Relaxed structures from a DFT study of C on O's site next to Si on Zr's site in ZrO2 (P21/c); on the O site with 4 Zr at 2.15 to 2.27 Å

They can include metastable forms, forms that only their symmetry keeps from distorting, and reference structures, such as a clean host or a free molecule. Many lattices were held, and may come from another functional. Learned potentials proposed many of the starting structures, and made any amorphous part.

A supercell with the defect (1 C, 95 O, 1 Si and 47 Zr atoms, charge -2), relaxed in r2SCAN:
144
Lattice="-4.2917 -10.4497 -5.2508 4.2917 -10.4497 5.2508 -11.1685 5.2249 5.2802" pbc="T T T"
Zr -3.372 -10.229 -3.743
O -4.945 -9.118 -2.767
O -4.488 -11.806 -2.508
O -4.499 -6.564 -2.501
O -2.581 -4.285 -1.851
O -2.607 -14.76 -1.839
O -7.747 -9.558 -1.818
O -2.604 -9.557 -1.845
Zr -6.039 -10.668 -1.523
Zr -6.064 -5.423 -1.513
Zr -3.816 -13.289 -1.1
Zr -8.942 -8.057 -1.088
Zr -3.764 -8.033 -1.113
O -2.12 -17.375 -0.784
O -7.273 -12.156 -0.79
O -2.119 -12.162 -0.767
O -7.242 -6.944 -0.796
O -2.099 -6.933 -0.77
O -12.433 -6.841 -0.693
O -0.242 -19.618 -0.129
O -5.388 -14.409 -0.11
O -0.238 -14.403 -0.113
O -10.478 -9.198 -0.071
O -5.357 -9.17 -0.15
O -0.225 -9.187 -0.128
O -10.528 -4 -0.104
O -5.429 -3.913 -0.093
O -0.261 -3.914 -0.098
O -4.921 -11.724 0.105
O -10.046 -6.536 0.143
O -4.91 -6.468 0.123
O -3.046 -13.967 0.805
O -8.159 -8.752 0.804
O -3.023 -8.747 0.786
O -13.327 -3.561 0.791
O -8.228 -3.466 0.842
O -3.058 -3.519 0.803
Zr -1.327 -18.062 1.106
Zr -6.491 -12.84 1.107
Zr -1.325 -12.849 1.108
Zr -11.643 -7.629 1.127
Zr -6.462 -7.623 1.102
Zr -1.331 -7.593 1.077
Zr -11.606 -2.369 1.123
Zr -1.332 -2.402 1.108
Zr -6.571 -2.335 1.119
Zr 0.93 -15.456 1.53
Zr 0.941 -10.259 1.524
Zr -4.23 -10.235 1.497
Zr -9.401 -5.03 1.531
Zr -4.269 -4.99 1.533
Zr 0.901 -5.005 1.514
Zr -4.227 0.229 1.514
Zr -4.247 -15.44 1.552
Zr -9.376 -10.231 1.569
O -2.545 -16.574 1.843
O -2.527 -11.368 1.848
O -7.665 -6.126 1.831
O -7.689 -11.377 1.863
O -12.884 -6.208 1.906
O -2.559 -6.138 1.864
O -2.549 -0.916 1.852
O -7.888 -0.702 1.902
O -5.774 -9.126 2.435
O -5.827 -14.315 2.516
O -0.671 -14.339 2.525
O -10.985 -9.132 2.531
O -0.654 -9.113 2.498
O -10.984 -4.021 2.494
O -5.825 -3.857 2.512
O -0.672 -3.893 2.52
O -5.736 1.354 2.503
O -5.319 -11.781 2.71
O -5.427 -1.331 2.744
O -5.35 -17.007 2.766
O -10.512 -11.793 2.766
O -0.19 -11.799 2.758
O -10.492 -6.606 2.76
O -5.347 -6.573 2.758
O -0.205 -6.562 2.76
O -10.653 -1.6 2.833
O -3.49 -14.775 3.449
O -8.61 -14.738 3.405
O -8.64 -9.552 3.423
O -3.459 -9.543 3.404
O 1.677 -9.543 3.419
O -8.612 -4.324 3.423
O -3.485 -4.327 3.43
O -8.225 1.233 3.398
Zr -1.761 -10.654 3.727
Zr -12.059 -5.462 3.747
Zr -1.782 -5.463 3.747
Zr -11.942 -0.17 3.656
Zr -6.928 -15.898 3.759
Zr -12.066 -10.667 3.76
Zr -6.887 -10.672 3.779
Zr -6.929 -5.472 3.761
Zr -6.849 -0.226 3.818
Zr -4.706 -8.09 4.135
Zr 0.474 -8.055 4.136
Zr -9.823 -13.28 4.177
Zr 0.479 -13.293 4.157
Zr -4.729 -13.229 4.172
Zr -9.804 -8.066 4.184
Zr -9.84 -2.872 4.163
Zr -4.685 -2.848 4.161
Zr -9.856 2.412 4.166
O -8.208 -12.095 4.503
O -2.984 -12.134 4.494
O 2.156 -12.139 4.491
O -8.146 -6.904 4.469
O -2.973 -6.943 4.514
O -8.13 -1.663 4.49
O -6.355 -9.025 4.906
O -1.095 -9.162 5.127
O -6.256 -3.955 5.146
O -5.855 -11.807 5.27
O -10.951 -11.719 5.4
O -0.654 -11.702 5.394
O -10.936 -6.503 5.399
O -5.748 -6.494 5.396
O -0.625 -6.496 5.397
O -10.9 -1.254 5.416
O -5.752 -1.295 5.408
O -10.955 3.963 5.401
O 1.252 -8.74 6.04
O -3.9 -3.537 6.033
O -9.007 1.619 6.011
O -9.046 -8.754 6.06
O -3.918 -8.802 6.061
O -9.04 -3.535 6.083
Zr -7.241 -7.74 6.403
Zr -2.177 -7.604 6.382
Zr -7.358 -2.393 6.39
Zr -5.124 -5.011 6.791
O -8.607 -11.397 7.113
O -8.551 -6.174 7.133
O -3.413 -6.157 7.121
O -8.57 -0.929 7.135
Si -4.618 -9.781 7.213
C -6.296 -9.297 7.699
O -6.685 -3.88 7.773
O -6.212 -6.523 8.041
Zr -7.791 -5.454 8.999
